Relaxed structures from a DFT study of one Ne atom on free-standing graphene with a divacancy whose 4 rim atoms are replaced by O

They can include metastable forms, forms that only their symmetry keeps from distorting, and reference structures, such as a clean host or a free molecule. Many lattices were held, and may come from another functional. Learned potentials proposed many of the starting structures, and made any amorphous part.

A sheet (66 C, 1 Ne and 4 O atoms), relaxed in r2SCAN+rVV10:
71
Lattice="14.7365 0 0 -7.3683 12.7622 0 0 0 14" pbc="T T F"
C 9.226 0.35 5.837
C 11.69 0.299 5.832
O 1.858 0.404 5.829
C 4.276 0.366 5.837
C 6.752 0.353 5.838
C 11.752 1.723 5.833
O -0.577 1.809 5.827
C 1.841 1.785 5.837
C 4.298 1.793 5.839
C 6.766 1.772 5.839
C 9.244 1.762 5.837
C 0.628 2.485 5.836
C 3.067 2.495 5.84
C 5.528 2.484 5.84
C 7.999 2.475 5.838
C 10.49 2.452 5.836
C 12.954 2.489 5.833
C -1.819 3.885 5.836
C 0.629 3.903 5.839
C 3.073 3.909 5.842
C 5.533 3.903 5.842
C 7.995 3.892 5.839
C 10.465 3.876 5.837
C -0.594 4.618 5.838
C 1.851 4.614 5.842
C 4.306 4.61 5.843
C 6.763 4.604 5.841
C 9.225 4.597 5.839
C 11.678 4.597 5.838
C -3.067 6.023 5.838
C -0.611 6.028 5.839
C 1.842 6.033 5.843
C 4.3 6.026 5.843
C 6.755 6.019 5.842
C 9.216 6.017 5.839
C -1.846 6.744 5.839
C 0.616 6.741 5.841
C 3.071 6.735 5.843
C 5.529 6.728 5.843
C 7.981 6.733 5.84
C 10.438 6.738 5.838
C 5.52 8.147 5.842
C 7.965 8.143 5.838
C -4.307 8.163 5.838
C -1.854 8.164 5.838
C 0.608 8.157 5.841
C 3.064 8.151 5.842
C -3.094 8.885 5.837
C -0.624 8.869 5.839
C 1.838 8.858 5.841
C 4.298 8.852 5.842
C 6.742 8.858 5.839
C 9.189 8.876 5.836
C -5.583 10.272 5.833
C -3.12 10.309 5.836
C -0.629 10.286 5.838
C 1.843 10.277 5.839
C 4.303 10.266 5.838
C 6.742 10.276 5.835
C -4.381 11.038 5.834
C -1.873 10.999 5.837
C 0.605 10.989 5.838
C 3.072 10.968 5.837
C 5.53 10.976 5.835
O 7.948 10.952 5.827
C -1.855 12.411 5.837
C 0.619 12.407 5.838
C 3.094 12.395 5.835
O 5.513 12.357 5.825
C -4.319 12.461 5.834
Ne 14.693 0.002 8.175

A sheet (66 C, 1 Ne and 4 O atoms), relaxed in r2SCAN+rVV10:
71
Lattice="14.7365 0 0 -7.3683 12.7622 0 0 0 14" pbc="T T F"
C 9.225 0.35 5.829
C 11.689 0.299 5.824
O 1.857 0.403 5.824
C 4.276 0.366 5.83
C 6.752 0.353 5.83
C 11.751 1.723 5.826
O -0.578 1.809 5.823
C 1.84 1.785 5.83
C 4.298 1.792 5.831
C 6.766 1.772 5.831
C 9.243 1.761 5.829
C 0.628 2.485 5.83
C 3.067 2.495 5.832
C 5.527 2.483 5.832
C 7.999 2.474 5.831
C 10.49 2.451 5.828
C 12.953 2.489 5.826
C -1.819 3.885 5.829
C 0.629 3.903 5.832
C 3.073 3.908 5.834
C 5.532 3.902 5.834
C 7.995 3.892 5.831
C 10.464 3.876 5.83
C -0.595 4.617 5.831
C 1.85 4.614 5.834
C 4.306 4.61 5.835
C 6.763 4.603 5.833
C 9.224 4.597 5.831
C 11.678 4.597 5.83
C -3.068 6.022 5.831
C -0.611 6.027 5.832
C 1.841 6.033 5.834
C 4.3 6.025 5.835
C 6.754 6.019 5.833
C 9.216 6.016 5.831
C -1.846 6.744 5.831
C 0.615 6.741 5.833
C 3.07 6.735 5.835
C 5.529 6.728 5.834
C 7.981 6.733 5.831
C 10.438 6.738 5.83
C 5.519 8.146 5.832
C 7.965 8.143 5.829
C -4.308 8.163 5.829
C -1.855 8.163 5.831
C 0.607 8.157 5.833
C 3.064 8.151 5.833
C -3.094 8.884 5.829
C -0.625 8.868 5.831
C 1.838 8.858 5.832
C 4.297 8.852 5.832
C 6.741 8.858 5.829
C 9.189 8.875 5.827
C -5.583 10.271 5.824
C -3.12 10.309 5.829
C -0.629 10.286 5.831
C 1.842 10.277 5.83
C 4.303 10.266 5.829
C 6.742 10.275 5.825
C -4.382 11.037 5.826
C -1.873 10.999 5.83
C 0.604 10.988 5.83
C 3.072 10.968 5.828
C 5.53 10.975 5.825
O 7.948 10.951 5.817
C -1.856 12.411 5.83
C 0.618 12.407 5.83
C 3.094 12.395 5.827
O 5.512 12.357 5.817
C -4.319 12.461 5.827
Ne 7.33 12.71 8.183

A sheet (66 C, 1 Ne and 4 O atoms), relaxed in r2SCAN+rVV10:
71
Lattice="14.7365 0 0 -7.3683 12.7622 0 0 0 14" pbc="T T F"
Ne 7.363 12.759 5.844
C 11.688 0.3 8.149
C 4.275 0.366 8.144
C 6.751 0.354 8.142
C 9.225 0.35 8.143
C 11.751 1.724 8.147
C 1.84 1.786 8.144
C 4.298 1.793 8.142
C 6.765 1.773 8.141
C 9.242 1.762 8.143
C 0.627 2.486 8.144
C 3.067 2.495 8.141
C 5.527 2.484 8.14
C 7.998 2.475 8.141
C 10.489 2.452 8.144
C 12.953 2.489 8.147
C -1.82 3.885 8.144
C 0.628 3.903 8.14
C 3.072 3.909 8.138
C 5.532 3.903 8.139
C 7.994 3.893 8.141
C 10.463 3.877 8.143
C -0.595 4.618 8.142
C 1.85 4.615 8.138
C 4.306 4.61 8.137
C 6.762 4.604 8.139
C 9.224 4.598 8.142
C 11.677 4.598 8.143
C -3.068 6.023 8.142
C -0.612 6.028 8.14
C 1.841 6.033 8.137
C 4.299 6.026 8.137
C 6.754 6.02 8.139
C 9.215 6.017 8.142
C -1.847 6.745 8.141
C 0.615 6.742 8.138
C 3.07 6.736 8.137
C 5.528 6.728 8.138
C 7.98 6.734 8.141
C 10.437 6.738 8.142
C 5.519 8.147 8.14
C 7.964 8.144 8.143
C -4.308 8.164 8.143
C -1.855 8.164 8.141
C 0.607 8.158 8.139
C 3.063 8.151 8.138
C -3.095 8.885 8.143
C -0.625 8.869 8.141
C 1.837 8.859 8.139
C 4.297 8.853 8.14
C 6.74 8.858 8.143
C 9.189 8.876 8.145
C -5.584 10.272 8.149
C -3.12 10.31 8.144
C -0.63 10.287 8.141
C 1.842 10.278 8.141
C 4.302 10.266 8.143
C 6.741 10.276 8.147
C -4.382 11.038 8.147
C -1.874 11 8.143
C 0.604 10.989 8.141
C 3.071 10.968 8.143
C 5.529 10.976 8.147
C -1.856 12.411 8.142
C 0.618 12.408 8.142
C 3.093 12.395 8.145
C -4.32 12.462 8.147
O 1.857 0.404 8.152
O -0.578 1.81 8.152
O 7.947 10.952 8.155
O 5.512 12.358 8.156
